Relaxed surfaces of SiCoFe6 (R-3m)

Miller indices refer to the conventional cell with roughly a = 8.0 Å, c = 4.9 Å. A slab's termination, or an adsorbate's site, needn't be the most stable one. Unless it was free, the lattice is the bulk crystal's, which may come from another functional.

A (32-51) slab (7 Co, 42 Fe and 7 Si atoms, net moment 123.7 μB), relaxed in r2SCAN with the first 24 atoms held:
56
Lattice="4.9327 0 0 -1.5719 12.2207 0 0 0 24.036" pbc="T T F"
Fe 0.851 4.356 10.115
Si 3.317 4.356 10.115
Fe 0.065 10.467 10.115
Fe 2.531 10.467 10.115
Fe 0.829 0.424 10.876
Fe 3.296 0.424 10.876
Fe 0.043 6.534 10.876
Co 2.51 6.534 10.876
Fe 0.022 2.602 11.637
Fe 2.488 2.602 11.637
Fe -0.764 8.712 11.637
Si 1.702 8.712 11.637
Fe 1.68 4.78 12.399
Fe 4.147 4.78 12.399
Co 0.894 10.89 12.399
Fe 3.361 10.89 12.399
Si 1.659 0.848 13.16
Fe 4.125 0.848 13.16
Fe 0.873 6.958 13.16
Fe 3.339 6.958 13.16
Co 0.851 3.026 13.921
Fe 3.317 3.026 13.921
Fe 0.065 9.136 13.921
Fe 2.531 9.136 13.921
Fe 2.726 7.804 7.13
Fe 0.995 1.686 7.163
Fe 3.45 1.689 7.171
Si 0.255 7.93 7.184
Fe 2.488 3.904 7.79
Fe 1.731 9.991 7.829
Fe 0.033 3.872 7.881
Co -0.734 9.977 7.925
Fe 4.103 6.112 8.473
Si 3.263 12.142 8.499
Fe 0.799 12.199 8.545
Fe 1.644 6.115 8.559
Fe 1.693 2.187 9.377
Co 4.148 2.151 9.369
Fe 0.918 8.299 9.41
Fe 3.363 8.272 9.389
Fe 1.672 11.325 14.623
Si 0.026 5.186 14.659
Fe 2.498 5.212 14.679
Fe -0.778 11.316 14.675
Fe 0.056 1.276 15.462
Fe 2.53 1.279 15.504
Co -0.702 7.411 15.477
Fe 1.746 7.406 15.484
Fe 1.617 3.506 16.16
Si 3.338 9.493 16.206
Fe 0.862 9.582 16.212
Fe 4.099 3.425 16.251
Co 2.39 11.633 16.742
Fe 3.303 5.642 16.826
Fe -0.095 11.732 16.91
Fe 0.821 5.654 16.97
